Relaxed surfaces of CrNaTe2 (P63/mmc)

Miller indices refer to the conventional cell with roughly a = 4.1 Å, c = 14.8 Å. A slab's termination, or an adsorbate's site, needn't be the most stable one. Unless it was free, the lattice is the bulk crystal's, which may come from another functional.

A (10-12) slab (8 Cr, 8 Na and 16 Te atoms, net moment 0.1 μB), relaxed in r2SCAN:
32
Lattice="4.069 0 0 0 16.5197 0 0 0 27.7684" pbc="T T F"
Te 0 10.828 7.487
Na 2.035 8.462 7.583
Te 2.035 5.492 8.609
Cr 2.035 11.602 9.121
Cr 0 3.776 9.307
Te 2.035 1.934 9.532
Na 0 6.964 10.6
Te 0 12.806 10.617
Na 2.035 15.442 10.591
Te 2.035 9.493 10.743
Te 0 4.055 11.974
Cr 2.035 2.232 12.31
Cr 0 10.477 12.298
Te 0 0.381 12.703
Na 0 13.851 13.742
Te 0 8.148 13.805
Na 2.035 5.658 14.027
Te 2.035 11.36 13.963
Te 2.035 2.608 15.065
Cr 0 0.757 15.458
Cr 2.035 9.032 15.471
Te 2.035 15.454 15.794
Te 0 10.016 17.026
Na 0 4.067 17.178
Te 2.035 6.703 17.152
Na 2.035 12.545 17.168
Te 0 1.056 18.236
Cr 2.035 15.733 18.461
Cr 0 7.907 18.648
Te 0 14.016 19.159
Na 0 11.047 20.186
Te 2.035 8.681 20.282

A (0001) slab (4 Cr, 4 Na and 8 Te atoms), relaxed in r2SCAN:
16
Lattice="4.069 0 0 0 7.0478 0 0 0 29.7608" pbc="T T F"
Na 0 7.047 7.885
Te 2.035 1.199 9.688
Te 0 4.67 9.667
Cr 2.035 3.548 11.14
Cr 0 7.024 11.169
Te 0 2.358 12.631
Te 2.035 5.865 12.632
Na 0 0.002 14.885
Na 2.035 3.526 14.877
Te 0 2.342 17.13
Te 2.035 5.883 17.13
Cr 0 0.025 18.622
Cr 2.035 3.501 18.593
Te 2.035 1.147 20.095
Te 0 4.724 20.074
Na 2.035 3.523 21.877

A (10-10) slab (6 Cr, 6 Na and 12 Te atoms), relaxed in r2SCAN:
24
Lattice="4.069 0 0 0 14.9408 0 0 0 24.2171" pbc="T T F"
Te 0 8.782 7.376
Te 0 13.619 7.38
Na 2.035 11.2 7.835
Cr 2.035 7.616 8.708
Cr 2.035 14.789 8.709
Na 2.035 3.733 8.934
Te 0 1.484 9.732
Te 0 5.982 9.734
Te 2.035 8.987 10.998
Te 2.035 13.422 11.002
Na 0 11.205 11.997
Cr 0 0 12.109
Cr 0 7.47 12.109
Na 0 3.736 12.22
Te 2.035 1.519 13.215
Te 2.035 5.954 13.219
Te 0 8.959 14.483
Te 0 13.457 14.485
Na 2.035 11.208 15.283
Cr 2.035 0.152 15.508
Cr 2.035 7.325 15.509
Na 2.035 3.741 16.382
Te 0 1.322 16.837
Te 0 6.159 16.841

A (20-23) slab (14 Cr, 14 Na and 28 Te atoms, net moment 0.2 μB), relaxed in r2SCAN with the first 23 atoms held:
56
Lattice="4.069 0 0 2.0345 31.6966 0 0 0 27.988" pbc="T T F"
Na 4.069 31.692 11.918
Te 4.069 18.166 12.116
Cr 4.069 11.735 12.333
Te 2.035 29.174 12.273
Te 4.069 25.992 12.393
Te 4.069 5.303 12.55
Na 2.035 23.474 12.748
Cr 2.035 3.517 13.163
Na 4.069 15.256 13.579
Te 4.069 1.73 13.777
Te 2.035 12.738 13.934
Cr 2.035 26.995 13.994
Te 4.069 9.556 14.054
Te 2.035 20.564 14.211
Na 2.035 7.038 14.409
Cr 4.069 18.777 14.825
Na 2.035 30.517 15.24
Te 2.035 16.991 15.438
Te 4.069 27.998 15.595
Cr 2.035 10.559 15.655
Te 2.035 24.817 15.715
Te 2.035 4.128 15.872
Na 4.069 22.299 16.07
Te 4.069 11.576 7.527
Te 2.034 22.7 7.557
Na 2.035 9.234 7.79
Cr 4.069 21.133 8.413
Na 4.069 24.869 8.715
Te 2.035 19.281 8.819
Te 2.034 6.318 9.053
Cr 2.034 12.514 9.075
Te 2.034 27.37 9.085
Cr 4.069 4.692 9.95
Na 2.035 16.458 10.188
Te 2.034 2.882 10.449
Te 4.069 13.862 10.457
Cr 4.069 28.038 10.717
Na 4.069 8.035 10.901
Te 2.035 10.571 10.889
Te 4.069 21.747 10.985
Cr 2.035 19.954 11.503
Cr 4.069 2.236 16.406
Te 4.069 11.718 17.102
Na 2.034 14.273 17.067
Te 2.035 0.609 17.256
Cr 4.069 25.978 17.275
Na 4.069 6.027 17.441
Te 2.035 8.429 17.535
Te 4.069 19.399 17.564
Cr 2.035 17.594 18.035
Na 4.069 29.236 18.516
Cr 4.069 9.775 18.93
Te 4.069 15.951 18.922
Te 2.034 26.827 18.872
Na 4.069 13.052 20.168
Te 2.035 10.689 20.486
